Relaxed structures: Ir2NiO6

Films of Ir2NiO6 with (100) faces were cut to different thicknesses. Each has the bulk's composition, and bare surfaces. The in-plane lattice was held at the bulk's, and all atoms relaxed.

Ir2NiO6 (P42/mnm), spin-polarized, relaxed in r2SCAN:
{"group": "P4_2/mnm", "cell": {"a": 4.456, "c": 9.283}, "sites": [["Ir", "4e", 0, 0, 0.3322], ["Ni", "2a", 0, 0, 0], ["O", "4f", 0.1922, 0.8078, 0.5], ["O", "8j", 0.1956, 0.8044, 0.1677]]}

The (100) surface of Ir2NiO6 (P42/mnm), 4.4 Å film, spin-polarized, relaxed in r2SCAN:
18
Lattice="4.4559 0 0 0 9.2838 0 0 0 16.9366" pbc="T T F"
O 3.656 1.634 6.433
O 3.656 7.65 6.433
O 3.627 4.642 6.471
Ni 4.285 0 7.308
Ir 4.308 3.089 7.396
Ir 4.308 6.194 7.396
O 0.995 1.54 7.992
O 0.995 7.744 7.992
O 0.905 4.642 8.104
O 3.133 0 8.832
O 3.223 3.102 8.945
O 3.223 6.182 8.945
Ir 2.08 1.552 9.541
Ir 2.08 7.731 9.541
Ni 2.057 4.642 9.629
O 1.4 0 10.465
O 1.428 3.008 10.504
O 1.428 6.276 10.504

The (100) surface of Ir2NiO6 (P42/mnm), 4.4 Å film, spin-polarized, relaxed in PBEsol (doubtful):
18
Lattice="4.4297 0 0 0 9.2473 0 0 0 16.9366" pbc="T T F"
O 3.687 1.543 6.449
O 3.687 7.704 6.449
O 3.577 4.624 6.454
Ni 4.299 0 7.365
Ir 4.268 3.065 7.38
Ir 4.268 6.182 7.38
O 0.945 1.488 8.005
O 0.903 4.624 8.019
O 0.945 7.759 8.005
O 3.118 0 8.918
O 3.16 3.135 8.931
O 3.16 6.112 8.931
Ir 2.053 1.558 9.557
Ni 2.084 4.624 9.571
Ir 2.053 7.689 9.557
O 1.362 0 10.482
O 1.473 3.081 10.487
O 1.473 6.167 10.487

The (100) surface of Ir2NiO6 (P42/mnm), 6.6 Å film, spin-polarized, relaxed in r2SCAN:
27
Lattice="4.4559 0 0 0 9.2838 0 0 0 19.1515" pbc="T T F"
O 3.797 1.632 6.386
O 3.797 7.651 6.386
O 3.732 4.642 6.461
Ni 4.445 0 7.297
Ir 4.417 3.073 7.374
Ir 4.417 6.21 7.374
O 1.034 1.532 8.062
O 0.999 4.642 8.063
O 1.034 7.752 8.062
O 3.163 0 8.761
O 3.206 3.088 8.827
O 3.206 6.196 8.827
Ir 2.228 1.531 9.576
Ni 2.228 4.642 9.576
Ir 2.228 7.753 9.576
O 1.25 3.088 10.324
O 1.25 6.196 10.324
O 1.292 0 10.391
O 3.422 1.532 11.09
O 3.457 4.642 11.089
O 3.422 7.752 11.09
Ir 0.039 3.073 11.777
Ir 0.039 6.21 11.777
Ni 0.011 0 11.854
O 0.724 4.642 12.691
O 0.659 1.632 12.766
O 0.659 7.651 12.766

The (100) surface of Ir2NiO6 (P42/mnm), 6.6 Å film, spin-polarized, relaxed in PBEsol (doubtful):
27
Lattice="4.4297 0 0 0 9.2473 0 0 0 19.1515" pbc="T T F"
O 3.834 1.547 6.414
O 3.75 4.624 6.44
O 3.834 7.701 6.414
Ni 0.024 0 7.334
Ir 4.396 3.047 7.384
Ir 4.396 6.2 7.384
O 1.035 1.508 8.047
O 1.035 7.74 8.047
O 0.991 4.624 8.072
O 3.154 0 8.785
O 3.164 3.106 8.823
O 3.164 6.141 8.823
Ir 2.215 1.529 9.576
Ni 2.215 4.624 9.576
Ir 2.215 7.718 9.576
O 1.265 3.106 10.328
O 1.265 6.141 10.328
O 1.276 0 10.366
O 3.395 1.508 11.105
O 3.439 4.624 11.08
O 3.395 7.74 11.105
Ni 4.405 0 11.817
Ir 0.034 3.047 11.768
Ir 0.034 6.2 11.768
O 0.596 1.547 12.738
O 0.68 4.624 12.711
O 0.596 7.701 12.738
